Relaxed structures from a DFT study of Zr on Ga's site in GaAlAs2 (P-4m2)

They can include metastable forms and reference structures, such as a clean host or a free molecule. Learned potentials proposed many of the starting structures, and made any amorphous part.

A periodic cell (Al12As24Ga11Zr, charge +1), relaxed in r2SCAN:
48
Lattice="-4.0142 -8.0284 -5.6691 4.0142 -8.0284 5.6691 -8.0284 4.0142 5.6691" pbc="T T T"
Zr -4.015 -8.02 -5.633
Al -6.058 -6.004 -2.793
As -2.016 -12.055 -1.42
As -6.015 -8.031 -1.425
As -1.999 -8.021 -1.435
As -6.011 -3.997 -1.411
As -2.008 -3.988 -1.411
Ga -4.001 -8.024 -0.012
Ga -7.975 -4.007 0.04
Ga -4.007 -4.021 0.012
As -4 -10.03 1.395
As -0.013 -10.018 1.404
As -8.021 -6.031 1.418
As -4.01 -6.028 1.412
As -0.01 -6.039 1.407
As -8.024 -1.993 1.426
As -4.016 -2.013 1.42
As 0.002 -13.901 1.504
As -0.002 -2.143 1.497
Al -6.004 -10.004 2.789
Al -2.012 -10.037 2.827
Al -6.01 -6.02 2.826
Al -2.012 -6.021 2.828
Al -6.016 -2.016 2.835
Al -9.997 -6.033 2.864
Al -9.996 -1.98 2.87
Al -2.047 -2.031 2.876
As -5.919 -12.044 4.175
As -6.017 -8.028 4.23
As -2.029 -8.032 4.227
As 1.9 -8.028 4.175
As -6.019 -4.021 4.237
As -6.01 -0.008 4.235
As -2.023 -4.036 4.259
Ga -8.029 -7.971 5.625
Ga -8.02 -0.058 5.63
Ga -4.019 -8.031 5.658
Ga -0.064 -8.039 5.685
Ga -8.02 -4.012 5.653
Ga -4.025 -4.025 5.672
Ga -0.01 -4.012 5.665
Ga -4.009 -0.003 5.663
As -4.018 -6.033 7.08
As 0.006 -6.025 7.076
As -4.012 -2.011 7.077
Al -2 -6.058 8.467
Al -6.03 -6.048 8.459
Al -6.027 -1.975 8.46

A periodic cell (Al12As24Ga11Zr, charge -1), relaxed in r2SCAN:
48
Lattice="-4.0142 -8.0284 -5.6691 4.0142 -8.0284 5.6691 -8.0284 4.0142 5.6691" pbc="T T T"
Al -2.007 -10.033 -2.791
Al -6.002 -6.009 -2.796
Al -1.993 -5.988 -2.792
As -1.995 -12.05 -1.422
As -6.013 -8.018 -1.398
As -1.994 -8.006 -1.421
As -5.967 -3.988 -1.408
As -1.966 -3.975 -1.419
Ga -4 -12.033 0
Ga -8.019 -8.02 0.023
Ga -3.99 -8.002 0.005
Ga -0.016 -8.014 0.024
Ga -7.951 -3.997 0.025
Ga -3.963 -4.005 0.017
Ga -0.005 -12.064 0.056
Ga 0.03 -3.975 0.05
As -3.993 -10.008 1.397
As -0.033 -10.02 1.384
As -8.033 -6.014 1.439
As -4.02 -6.012 1.439
As -0.035 -6.013 1.385
As -8.027 -1.99 1.441
As -4.011 -2.002 1.448
As 0.012 -14.052 1.487
As 0.008 -1.987 1.478
Al 1.957 -10.059 2.794
Al -5.989 -9.985 2.807
Al -2.003 -10.014 2.844
Al -2.007 -6.023 2.846
Al 1.951 -5.976 2.797
Al -6.031 -6.018 2.859
Al -6.022 -1.991 2.86
Al -1.994 -1.998 2.87
As -5.837 -12.026 4.134
As 1.783 -8.025 4.109
As -6.043 -8.022 4.252
As -2.061 -8.02 4.266
As -6.035 -4.004 4.258
As -2.016 -4.016 4.26
As -6.006 0.011 4.256
Ga -4.049 -8.013 5.689
Ga -0.076 -8.029 5.703
Ga -4.021 -4.011 5.683
As -4.021 -6.007 7.114
As 0.027 -6.021 7.089
As -4.023 -2.004 7.107
Al -1.973 -6.045 8.486
Zr -4.045 -4.004 11.173

A periodic cell (Al12As24Ga11Zr, charge -1, atomic moments summing to 1.1 μB), relaxed in r2SCAN:
48
Lattice="-4.0142 -8.0284 -5.6691 4.0142 -8.0284 5.6691 -8.0284 4.0142 5.6691" pbc="T T T"
Al -1.991 -10.067 -2.804
Al -6.019 -5.987 -2.796
Al -1.981 -5.973 -2.799
As -1.999 -12.079 -1.427
As -6.023 -8.023 -1.424
As -1.989 -8.017 -1.448
As -5.997 -3.987 -1.393
As -1.974 -3.977 -1.41
Ga -0.006 -12.046 0.006
Ga -8.02 -8.031 0.007
Ga -3.993 -8.018 -0.03
Ga -0.01 -8.025 -0.004
Ga -7.999 -4.006 0.005
Ga -3.978 -4 0.008
As -3.989 -10.022 1.374
As -0.025 -10.034 1.373
As -8.025 -6.023 1.425
As -4.012 -6.022 1.412
As -0.031 -6.019 1.376
As -8.024 -2.002 1.433
As -4.007 -2.001 1.434
As 0.016 -13.931 1.535
As 0.01 -2.093 1.526
Al 1.965 -10.062 2.782
Al -5.976 -10.036 2.8
Al -2.005 -10.036 2.825
Al -6.02 -6.028 2.834
Al -2.009 -6.026 2.833
Al 1.958 -6.013 2.783
Al -6.015 -2.003 2.844
Al -2.004 -2.035 2.875
As -5.894 -12.048 4.148
As 1.833 -8.043 4.102
As -6.04 -8.04 4.227
As -2.059 -8.036 4.239
As -6.022 -4.019 4.247
As -6.01 0.003 4.244
As -2.028 -4.041 4.273
Ga -0.047 -8.048 5.645
Zr 3.971 -8.008 5.643
Ga -4.047 -8.035 5.665
Ga -4.024 -4.029 5.694
Ga 0.01 -4.031 5.661
Ga -8.008 0.017 5.689
As 0.03 -6.05 7.065
As -4.017 -6.041 7.098
As -4.017 -2.009 7.097
Al -1.962 -6.037 8.476

A periodic cell (Al12As24Ga11Zr, charge -3), relaxed in r2SCAN:
48
Lattice="-4.0142 -8.0284 -5.6691 4.0142 -8.0284 5.6691 -8.0284 4.0142 5.6691" pbc="T T T"
Al -2.069 -10.031 -2.849
Al -2.067 -6.015 -2.847
Al -5.954 -5.935 -2.805
As -2.02 -12.047 -1.46
As -5.986 -8.02 -1.461
As -2.008 -8.025 -1.444
As -5.986 -3.952 -1.376
As -2 -4.007 -1.447
Ga -3.991 -12.073 0.021
Ga -0.046 -12.127 0.007
Ga -0.028 -8.051 0.048
Ga -7.996 -8.011 -0.043
Ga -4.002 -8.032 0.008
Ga -8.016 -3.983 0.016
Ga -3.978 -4.001 0.027
Ga -0.023 -3.933 0.021
As -0.013 -5.967 1.343
As -0.022 -14.145 1.377
As -0.021 -10.116 1.358
As -3.974 -10.046 1.412
As -8.043 -6.02 1.418
As -3.982 -6.02 1.432
As -8.06 -1.966 1.424
As -0.012 -1.897 1.363
As -4.008 -2.115 1.573
Al -5.992 -10.057 2.82
Al -6.018 -6.034 2.828
Al -1.973 -9.956 2.877
Al -1.967 -6.127 2.881
Al -1.927 -2.08 2.87
Al -6.062 -2.004 2.863
As 1.323 -8.019 3.771
As -6.06 -8.045 4.225
As -6.03 0.028 4.238
As -6.031 -12.004 4.293
As -1.987 -4.083 4.271
As -6.054 -4.029 4.257
As -1.853 -8.046 4.375
Zr 3.44 -8.018 5.204
Ga -3.969 -8.036 5.546
Ga -4.012 -4.039 5.668
Ga 0.954 -8.054 6.359
As -3.983 -1.988 7.043
As -4.006 -6.065 7.057
As 0.011 -5.953 7.207
Al -6.011 -6.081 8.445
Al -6.007 -1.941 8.424
Al -2.029 -5.961 8.533

A periodic cell (Al12As24Ga11Zr, charge -3, atomic moments summing to 1 μB), relaxed in r2SCAN:
48
Lattice="-4.0142 -8.0284 -5.6691 4.0142 -8.0284 5.6691 -8.0284 4.0142 5.6691" pbc="T T T"
Al -2.048 -10.053 -2.86
Al -2.052 -5.992 -2.856
Al -5.971 -5.936 -2.818
As -2.024 -12.069 -1.462
As -5.991 -8.013 -1.461
As -2.001 -8.024 -1.464
As -6.002 -3.955 -1.383
As -2.008 -3.988 -1.44
Ga -0.039 -12.107 -0.017
Ga -0.027 -8.052 0.034
Ga -7.989 -8.016 -0.035
Ga -3.994 -8.027 -0.007
Ga -8.031 -3.98 -0.002
Ga -4 -3.99 0.02
Ga -0.015 -3.963 0.006
As -0.011 -14.074 1.397
As -0.041 -10.11 1.359
As -3.981 -10.04 1.395
As -8.03 -6.013 1.413
As -3.978 -6.014 1.418
As -0.008 -5.984 1.361
As -8.05 -1.97 1.425
As -0.002 -1.967 1.388
As -4.024 -2.11 1.562
Al -5.978 -10.066 2.839
Al -6.008 -6.032 2.822
Al -1.995 -9.956 2.872
Al -1.974 -6.127 2.881
Al -1.946 -2.072 2.86
Al -6.059 -2.01 2.867
As 1.309 -8.043 3.799
As -6.05 -8.039 4.225
As -6.024 0.025 4.241
As -6.04 -11.999 4.3
As -1.991 -4.077 4.261
As -6.05 -4.032 4.262
As -1.866 -8.05 4.365
Zr 3.429 -8.014 5.278
Ga -3.965 -8.036 5.555
Ga -4.003 -4.04 5.665
Ga 0.014 -4.047 5.681
Ga 0.977 -8.04 6.381
As -3.969 -1.998 7.048
As -3.996 -6.06 7.062
As -0.008 -5.944 7.199
Al -6.018 -6.061 8.418
Al -5.985 -1.992 8.432
Al -2.021 -5.944 8.558

A periodic cell (Al12As24Ga11Zr, charge -2, atomic moments summing to 0.6 μB), relaxed in r2SCAN:
48
Lattice="-4.0142 -8.0284 -5.6691 4.0142 -8.0284 5.6691 -8.0284 4.0142 5.6691" pbc="T T T"
Al -1.996 -10.069 -2.819
Al -6.058 -5.936 -2.806
Al -2.008 -5.95 -2.826
As -6.014 -8.026 -1.48
As -2.023 -8.007 -1.469
As -2.035 -12.076 -1.437
As -6.048 -3.942 -1.398
As -2.024 -3.944 -1.429
Ga -7.995 -8.026 -0.039
Ga -4.027 -8.028 -0.017
Ga -0.04 -8.023 -0.003
Ga -8.049 -3.988 0.005
Ga -4.043 -4.008 -0.007
As -4.028 -10.046 1.381
As -0.096 -10.042 1.364
As -8.041 -6.025 1.405
As -4.013 -6.016 1.397
As -0.076 -5.998 1.36
As -8.061 -1.973 1.402
As -0.02 -13.864 1.52
As -4.053 -2.103 1.487
As 0.016 -2.14 1.498
Al -6.027 -10.071 2.809
Al -6.024 -6.04 2.807
Al -2.018 -2.072 2.841
Al -6.063 -2.032 2.835
Al -2.063 -9.932 2.872
Al -2.042 -6.123 2.879
As 1.856 -8.009 3.919
As -6.021 -12.049 4.236
As -6.029 -8.054 4.213
As -6.06 -4.042 4.246
As -6.021 -0.002 4.217
As -1.834 -8.036 4.341
As -2.04 -4.072 4.252
Ga -3.931 -8.041 5.538
Ga -8.05 -8.004 5.619
Ga -8.039 0.002 5.626
Zr 3.742 -7.989 5.698
Ga -4.034 -4.055 5.671
Ga -0.036 -4.046 5.668
Ga 1.106 -8.088 6.383
As -4.033 -6.087 7.049
As -4.021 -2 7.037
As -0.017 -5.996 7.109
Al -6.078 -6.045 8.373
Al -6.066 -1.952 8.371
Al -2.015 -6.008 8.482

A periodic cell (Al12As24Ga11Zr, charge -2, atomic moments summing to 1.4 μB), relaxed in r2SCAN:
48
Lattice="-4.0142 -8.0284 -5.6691 4.0142 -8.0284 5.6691 -8.0284 4.0142 5.6691" pbc="T T T"
Al -5.958 -5.993 -2.815
Al -1.991 -5.992 -2.808
As -2.001 -12.077 -1.44
As -5.99 -8.018 -1.424
As -1.974 -8.025 -1.438
As -5.988 -4.001 -1.389
As -1.978 -3.98 -1.424
Ga -3.986 -12.054 0.012
Ga -0.012 -12.107 -0.003
Ga -7.986 -8.02 -0.001
Ga -3.973 -8.03 -0.001
Ga 0.002 -8.034 0.027
Ga -8.014 -4.001 -0.001
Ga -3.976 -4 0.017
As -0.025 -10.091 1.347
As -3.976 -10.036 1.415
As -8.003 -6.018 1.431
As -3.983 -6.019 1.431
As -0.014 -5.98 1.352
As -8.013 -2.003 1.446
As 0.038 -14.038 1.464
As -3.99 -2.024 1.473
As 0.038 -2.001 1.468
Al -5.974 -10.069 2.85
Al -1.968 -10.04 2.848
Al -5.998 -6.029 2.843
Al -10.016 -6.041 2.852
Al -1.966 -6.033 2.852
Al -6.008 -2 2.861
Al -1.943 -2.027 2.866
As 1.552 -8.041 3.893
As -6.03 -8.043 4.234
As -6.008 -12.033 4.274
As -2.032 -8.04 4.278
As -6.019 -4.019 4.258
As -1.999 -4.036 4.276
As -5.995 0.014 4.252
Zr 3.635 -8.019 5.453
Ga -4.035 -8.035 5.669
Ga -0.029 -8.031 5.75
Ga -4.006 -4.028 5.689
Ga -8.011 0.066 5.681
As -3.994 -6.036 7.102
As 0.027 -6.01 7.124
As -3.982 -2.001 7.086
Al -6.046 -6.086 8.419
Al -6.032 -1.96 8.42
Al -1.975 -5.981 8.542

A periodic cell (Al12As24Ga11Zr, atomic moments summing to 0.6 μB), relaxed in r2SCAN:
48
Lattice="-4.0142 -8.0284 -5.6691 4.0142 -8.0284 5.6691 -8.0284 4.0142 5.6691" pbc="T T T"
Al -6.022 -6.002 -2.814
As -2.006 -12.061 -1.436
As -6.009 -8.029 -1.434
As -1.994 -8.02 -1.448
As -5.971 -3.997 -1.42
As -1.978 -3.989 -1.43
Ga -8.013 -8.028 -0.006
Ga -3.994 -8.024 -0.023
Ga -7.945 -4.006 0.011
Ga -3.972 -4.011 0
As -3.991 -10.029 1.383
As -0.015 -10.018 1.386
As -8.013 -6.024 1.415
As -4.005 -6.025 1.404
As -0.018 -6.04 1.384
As -8.015 -2.001 1.424
As -4.005 -2.009 1.42
As 0.015 -13.925 1.486
As 0.01 -2.123 1.486
Al -5.988 -10.017 2.792
Al -2.003 -10.034 2.823
Al -6.008 -6.022 2.824
Al -2.007 -6.027 2.823
Al -6.007 -2.011 2.833
Al -10.008 -6.036 2.85
Al -10.005 -1.979 2.852
Al -2.014 -2.029 2.858
As 1.844 -8.034 4.143
As -5.859 -12.043 4.162
As -6.029 -8.029 4.224
As -2.054 -8.033 4.231
As -6.015 -4.019 4.236
As -6.001 -0.004 4.233
As -2.019 -4.035 4.251
Ga -8.034 -7.991 5.649
Ga -8.025 -4.015 5.65
Ga -4.037 -8.035 5.661
Ga -0.071 -8.042 5.663
Ga -4.016 -4.025 5.674
Ga 0.002 -4.022 5.654
Ga -8.009 -0.033 5.655
As -4.013 -6.032 7.086
As 0.021 -6.035 7.068
As -4.01 -2.01 7.083
Al -6.043 -6.042 8.453
Al -1.978 -6.045 8.469
Al -6.047 -1.989 8.454
Zr -4.021 -4.01 11.303

A periodic cell (Al12As24Ga11Zr, charge -2, atomic moments summing to 0.6 μB), relaxed in r2SCAN:
48
Lattice="-4.0142 -8.0284 -5.6691 4.0142 -8.0284 5.6691 -8.0284 4.0142 5.6691" pbc="T T T"
Al -2.024 -10.087 -2.823
Al -6.08 -5.963 -2.821
Al -2.026 -5.967 -2.822
As -6.059 -8.039 -1.473
As -2.051 -8.028 -1.47
As -2.05 -12.099 -1.447
As -6.056 -3.991 -1.382
As -2.055 -3.968 -1.426
Ga -4.061 -8.037 -0.026
Ga -0.06 -8.049 -0.009
Ga -8.055 -3.999 0.018
Ga -4.054 -4.018 0.017
Ga -0.039 -4.039 -0.044
As -0.107 -10.069 1.353
As -4.04 -10.044 1.383
As -8.059 -6.034 1.412
As -4.037 -6.038 1.406
As -0.095 -6.022 1.35
As -8.069 -1.993 1.425
As -0.033 -13.86 1.523
As -0.029 -2.191 1.522
As -4.073 -2.106 1.499
Al -6.03 -10.068 2.813
Al -6.046 -6.043 2.815
Al -6.075 -2.035 2.85
Al -2.065 -9.991 2.868
Al -2.05 -6.116 2.878
Al -2.058 -2.094 2.862
As 1.854 -8.035 3.905
As -6.021 -8.051 4.215
As -6.048 -0.005 4.23
As -6.038 -12.037 4.258
As -1.856 -8.061 4.316
As -2.059 -4.079 4.278
As -6.078 -4.047 4.253
Ga -3.932 -8.053 5.573
Ga -8.054 -8.021 5.604
Ga -4.017 -0.008 5.645
Zr 3.699 -8.023 5.733
Ga -4.06 -4.061 5.686
Ga -0.039 -4.045 5.673
Ga 1.056 -8.062 6.384
As -4.05 -6.085 7.066
As -0.055 -5.979 7.13
As -4.034 -2.01 7.054
Al -6.102 -6.076 8.368
Al -6.092 -1.976 8.364
Al -2.047 -5.995 8.512

A periodic cell (Al12As24Ga11Zr, charge -2, atomic moments summing to 0.6 μB), relaxed in r2SCAN:
48
Lattice="-4.0142 -8.0284 -5.6691 4.0142 -8.0284 5.6691 -8.0284 4.0142 5.6691" pbc="T T T"
Al -2.037 -10.014 -2.821
Al -6.062 -5.995 -2.753
Al -1.994 -5.996 -2.734
As -2.071 -12.017 -1.467
As -6.044 -8.033 -1.399
As -1.966 -8.024 -1.405
As -6.033 -3.958 -1.398
As -1.979 -3.957 -1.406
Ga -3.989 -8.027 -0.021
Ga -8.012 -4.008 0.022
Ga -3.998 -4.006 -0.017
Ga -0.015 -8.101 0.115
Ga -0.008 -3.966 0.052
As -0.054 -10.249 1.213
As -3.967 -10.031 1.379
As -8.046 -6.031 1.428
As -4.004 -6.008 1.408
As 0.019 -6.011 1.401
As -8.064 -1.991 1.437
As -4.029 -2.012 1.442
As -0.006 -1.963 1.452
As -0.012 -13.887 1.688
Al 1.833 -10.099 2.701
Al -5.953 -10.029 2.798
Al -1.909 -10.025 2.756
Al -6.018 -6.007 2.825
Al -1.983 -6.026 2.824
Al 2.013 -6.032 2.884
Al -6.046 -2.014 2.856
Al -1.995 -2.018 2.853
As -5.883 -12.062 4.132
As 1.791 -8.131 4.104
As -6.003 -8.014 4.181
As -2.066 -8.046 4.229
As -6.063 -4.018 4.259
As -2.04 -4.032 4.255
As -6.041 0.006 4.252
Ga -8.069 -9.141 4.952
Zr -8.107 -11.797 5.546
Ga 0.001 -4.006 5.649
Ga -0.071 -8.058 5.655
Ga -4.059 -8.017 5.658
Ga -4.044 -4.03 5.672
Ga -4.033 -0.033 5.687
As -4.057 -6.029 7.112
As 0.019 -6.04 7.052
As -4.009 -2.028 7.106
Al -1.985 -6.047 8.463

A periodic cell (Al24As48Ga23Zr, charge +1), relaxed in r2SCAN:
96
Lattice="8.0284 0 -11.3381 4.0142 12.0426 -5.6691 8.0284 4.0142 11.3381" pbc="T T T"
As 14.042 12.044 -12.756
As 10.031 8.019 -12.743
As 10.034 12.045 -12.749
Zr 8.028 0.004 -11.334
Ga 12.045 8.035 -11.328
Ga 12.04 12.046 -11.326
As 8.027 6.046 -9.905
As 12.045 6.028 -9.911
As 8.038 10.033 -9.928
As 12.043 10.04 -9.911
As 16.042 14.042 -9.93
As 8.027 2.127 -9.846
Al 10.07 2.027 -8.463
Al 10.041 6.026 -8.501
Al 10.037 10.038 -8.502
Al 14.052 10.04 -8.503
As 6.019 4.032 -7.075
As 10.044 4.033 -7.07
As 6.032 8.029 -7.091
As 10.032 8.035 -7.095
As 14.046 8.036 -7.093
As 6.141 12.047 -7.149
As 10.069 12.049 -7.093
As 14.054 12.046 -7.09
Ga 8.03 4.015 -5.659
Ga 12.052 4.023 -5.658
Ga 8.037 8.026 -5.666
Ga 12.038 8.044 -5.681
Ga 12.062 12.05 -5.657
Ga 16.05 12.036 -5.668
Ga 8.111 12.046 -5.631
As 4.026 2.015 -4.261
As 12.029 6.042 -4.259
As 8.027 2.01 -4.242
As 4.013 6.002 -4.237
As 8.029 6.024 -4.244
As 4.015 9.922 -4.177
As 8.034 10.029 -4.239
As 12.043 10.04 -4.247
As 16.054 10.037 -4.244
As 16.05 14.043 -4.242
As 12.043 14.057 -4.243
Al 14.035 6.063 -2.869
Al 6.022 2.017 -2.831
Al 10.034 2.007 -2.831
Al 6.027 6.024 -2.831
Al 10.034 6.032 -2.83
Al 6.056 10.019 -2.793
Al 10.045 10.037 -2.828
Al 14.046 10.046 -2.837
Al 18.058 10.043 -2.836
Al 18.028 14.039 -2.795
Al 14.042 14.052 -2.828
As 13.934 4.02 -1.488
As 2.016 4.022 -1.422
As 6.013 4.02 -1.42
As 10.006 4.019 -1.424
As 6.033 8.015 -1.398
As 10.033 8.033 -1.417
As 14.04 8.04 -1.421
As 10.034 12.046 -1.423
As 14.042 12.045 -1.42
Ga 4.019 4.026 0.007
Ga 8.01 4.02 0.007
Ga 11.97 4.017 0.033
Ga 8.039 8.024 0.019
Ga 12.033 8.039 0.002
Ga 16.056 8.105 -0.031
Ga 8.027 12.037 -0.007
Ga 12.036 12.038 -0.003
Ga 16.047 12.048 -0.005
As 4.021 2.02 1.431
As 8.028 6.019 1.432
As 12.036 6.034 1.428
As 8.027 10.039 1.422
As 12.04 10.039 1.425
As 12.041 14.053 1.415
Al 6.03 2.014 2.844
Al 6.022 6.027 2.84
Al 10.029 6.026 2.844
Al 10.03 10.033 2.831
Al 14.044 10.036 2.834
Al 10.02 14.018 2.798
Al 14.06 14.022 2.801
Al 14.013 6.038 2.875
As 10.033 4.018 4.249
As 10.029 8.034 4.249
As 10.027 12.04 4.246
As 6.021 4.021 4.251
Ga 12.042 11.973 5.639
Ga 8.026 4.02 5.663
Ga 12.031 4.015 5.67
Ga 8.02 8.038 5.664
Ga 12.034 8.031 5.663
As 8.028 6.028 7.086
Al 10.049 6.058 8.469

A periodic cell (Al24As48Ga23Zr, charge -1, atomic moments summing to 1.1 μB), relaxed in r2SCAN:
96
Lattice="8.0284 0 -11.3381 4.0142 12.0426 -5.6691 8.0284 4.0142 11.3381" pbc="T T T"
Al 10.034 10.002 -14.156
As 10.038 12.042 -12.778
As 14.039 12.036 -12.784
As 10.027 8.007 -12.745
Ga 12.039 12.04 -11.353
Ga 8.024 4.063 -11.317
Ga 8.03 8.037 -11.342
Ga 12.048 8.02 -11.339
As 12.041 6.016 -9.91
As 8.022 6.064 -9.909
As 8.044 10.034 -9.945
As 12.052 10.034 -9.924
As 16.042 14.026 -9.947
As 8.03 2.143 -9.822
Al 6.019 2.042 -8.48
Al 10.043 2.041 -8.479
Al 6.022 6.035 -8.499
Al 10.032 6.03 -8.503
Al 6.055 10.036 -8.526
Al 10.04 10.05 -8.52
Al 14.058 10.04 -8.507
As 6.149 12.044 -7.176
As 6.008 4.042 -7.076
As 10.057 4.038 -7.066
As 6.021 8.038 -7.093
As 10.026 8.049 -7.107
As 14.049 8.033 -7.094
As 10.089 12.047 -7.092
As 14.079 12.049 -7.093
Ga 4.029 0.001 -5.678
Ga 4.016 4.023 -5.67
Ga 8.029 4.019 -5.672
Ga 8.024 8.035 -5.674
Ga 12.028 8.05 -5.692
Ga 8.077 12.042 -5.688
Ga 12.079 12.047 -5.669
Ga 16.081 12.044 -5.667
Ga 12.049 4.032 -5.646
Ga 4.022 7.997 -5.65
As 4.032 2.02 -4.279
As 8.028 2.005 -4.258
As 12.029 6.062 -4.264
As 4.007 5.996 -4.238
As 8.02 6.027 -4.247
As 4.017 9.92 -4.164
As 8.034 10.036 -4.248
As 12.047 10.041 -4.248
As 16.058 10.034 -4.245
As 12.047 14.05 -4.242
As 16.059 14.052 -4.249
Al 2.044 2.008 -2.859
Al 14.02 6.035 -2.854
Al 6.023 2.005 -2.843
Al 10.034 2.009 -2.845
Al 2.007 6.009 -2.826
Al 6.015 6.014 -2.83
Al 10.028 6.025 -2.837
Al 6.029 9.996 -2.82
Al 10.036 10.031 -2.837
Al 14.05 10.033 -2.83
Al 14.058 14.05 -2.835
As 13.912 4.014 -1.522
As 1.996 4.005 -1.419
As 5.999 4.006 -1.421
As 9.98 4.014 -1.427
As 6.046 8.007 -1.397
As 10.04 8.025 -1.416
As 14.051 8.031 -1.417
As 10.034 12.041 -1.428
As 14.046 12.045 -1.422
Ga 3.996 4.005 0.004
Ga 7.995 4.012 0.001
Ga 11.993 4.01 -0.024
Zr 16.046 4.028 -0.004
Ga 8.041 8.014 0.022
Ga 12.049 8.02 0.006
Ga 8.009 12.03 -0.028
Ga 12.039 12.043 0.002
As 4.015 2.003 1.428
As 8.034 6.01 1.439
As 12.047 6.012 1.424
As 8.036 10.036 1.421
As 12.044 10.033 1.423
As 12.045 14.046 1.428
Al 6.02 2.012 2.835
Al 6.02 6.018 2.842
Al 10.047 6.017 2.84
Al 10.038 10.039 2.839
Al 10.005 14.04 2.808
As 10.033 8.028 4.248
As 10.049 12.043 4.245
As 6.025 4.016 4.261
As 10.042 4.012 4.252
Ga 8.037 4.013 5.679
Ga 8.028 8.021 5.674
As 8.03 6.02 7.1

A periodic cell (Al24As48Ga23Zr, atomic moments summing to 0.6 μB), relaxed in r2SCAN:
96
Lattice="8.0284 0 -11.3381 4.0142 12.0426 -5.6691 8.0284 4.0142 11.3381" pbc="T T T"
As 10.028 8.017 -12.752
As 10.039 12.043 -12.771
As 14.038 12.04 -12.776
Ga 12.045 8.029 -11.343
Ga 12.039 12.043 -11.343
As 8.028 2.142 -9.852
As 12.043 6.024 -9.916
As 8.026 6.064 -9.911
As 8.044 10.039 -9.932
As 12.049 10.036 -9.923
As 16.042 14.036 -9.936
Al 10.053 2.03 -8.483
Al 10.038 6.033 -8.506
Al 6.042 10.027 -8.525
Al 10.045 10.044 -8.51
Al 14.056 10.039 -8.507
As 6.015 4.033 -7.086
As 10.05 4.034 -7.08
As 6.026 8.031 -7.094
As 10.033 8.042 -7.098
As 14.048 8.034 -7.092
As 6.165 12.046 -7.148
As 10.096 12.047 -7.093
As 14.071 12.047 -7.094
Ga 4.018 0 -5.676
Ga 8.03 4.015 -5.674
Ga 12.048 4.026 -5.655
Ga 4.017 7.958 -5.673
Ga 8.03 8.032 -5.673
Ga 12.035 8.046 -5.682
Ga 8.112 12.045 -5.664
Ga 12.08 12.05 -5.662
Ga 16.068 12.041 -5.667
As 4.028 2.009 -4.266
As 8.028 2.008 -4.256
As 8.023 6.024 -4.253
As 12.029 6.047 -4.258
As 4.011 5.98 -4.244
As 4.017 9.901 -4.188
As 8.04 10.034 -4.245
As 12.046 10.042 -4.247
As 16.056 10.036 -4.245
As 12.045 14.054 -4.242
As 16.05 14.05 -4.247
Al 2.029 2.022 -2.857
Al 14.027 6.045 -2.852
Al 6.026 2.009 -2.838
Al 10.031 2.008 -2.84
Al 6.02 6.014 -2.837
Al 10.026 6.028 -2.837
Al 6.041 10.012 -2.817
Al 10.042 10.035 -2.831
Al 14.047 10.043 -2.833
Al 18.049 14.031 -2.819
Al 14.048 14.051 -2.83
As 13.905 4.016 -1.489
As 2.001 4.016 -1.422
As 6 4.011 -1.422
As 9.974 4.017 -1.43
As 6.036 8.012 -1.41
As 10.033 8.028 -1.419
As 14.043 8.04 -1.421
As 10.034 12.046 -1.423
As 14.042 12.047 -1.417
Ga 4.001 4.014 0.003
Ga 7.993 4.015 0.004
Ga 11.959 4.015 -0.004
Zr 16.053 4.016 -0.007
Ga 8.034 8.019 0.013
Ga 12.037 8.03 0.002
Ga 16.05 8.098 -0.002
Ga 8.016 12.036 -0.019
Ga 12.036 12.044 0.006
Ga 16.053 12.057 -0.004
As 4.023 2.012 1.429
As 8.028 6.016 1.431
As 12.034 6.022 1.423
As 8.029 10.036 1.416
As 12.04 10.035 1.423
As 12.042 14.056 1.428
Al 6.026 2.015 2.842
Al 6.02 6.024 2.839
Al 10.034 6.022 2.841
Al 10.031 10.034 2.833
Al 14.049 10.045 2.831
Al 10.013 14.033 2.811
Al 14.032 6.043 2.853
As 10.028 8.03 4.249
As 10.038 12.037 4.244
As 6.023 4.021 4.257
As 10.036 4.016 4.251
Ga 8.031 4.019 5.673
Ga 8.023 8.028 5.673
Ga 12.04 8.018 5.66
As 8.027 6.021 7.1
Al 10.034 10.031 8.503

A periodic cell (Al12As24Ga11Zr, charge +1), relaxed in HSE06:
48
Lattice="-4.0142 -8.0284 -5.6691 4.0142 -8.0284 5.6691 -8.0284 4.0142 5.6691" pbc="T T T"
Zr -4.015 -8.019 -5.636
Al -6.056 -6.01 -2.803
As -2.017 -12.054 -1.421
As -6.01 -8.031 -1.427
As -2.002 -8.019 -1.434
As -6.018 -4.004 -1.414
As -2.009 -3.994 -1.412
Ga -8.017 -8.035 -0.003
Ga -4.002 -8.021 -0.007
Ga -7.985 -4.013 0.04
Ga -4.011 -4.022 0.009
As -4.002 -10.027 1.402
As -0.009 -10.024 1.407
As -8.023 -6.036 1.421
As -4.011 -6.025 1.416
As -0.007 -6.032 1.407
As -8.024 -1.994 1.421
As -4.016 -2.015 1.42
As 0.003 -13.922 1.488
As 0 -2.12 1.482
Al -6.01 -10.011 2.794
Al -2.01 -10.038 2.83
Al -6.012 -6.022 2.829
Al -2.01 -6.021 2.829
Al -6.017 -2.013 2.835
Al -10.002 -6.028 2.862
Al -9.998 -1.985 2.862
Al -2.042 -2.025 2.868
As -5.939 -12.043 4.189
As -6.013 -8.033 4.229
As -2.026 -8.031 4.23
As 1.92 -8.03 4.188
As -6.024 -4.019 4.235
As -6.003 -0.004 4.236
As -2.023 -4.03 4.254
Ga -8.027 -7.976 5.621
Ga -8.017 -0.048 5.627
Ga -4.018 -8.026 5.662
Ga -0.056 -8.039 5.684
Ga -8.022 -4.013 5.657
Ga -4.027 -4.024 5.665
Ga -0.013 -4.009 5.667
As -4.017 -6.025 7.083
As 0.002 -6.025 7.074
As -4.014 -2.016 7.078
Al -2.002 -6.052 8.473
Al -6.027 -6.048 8.467
Al -6.025 -1.98 8.467
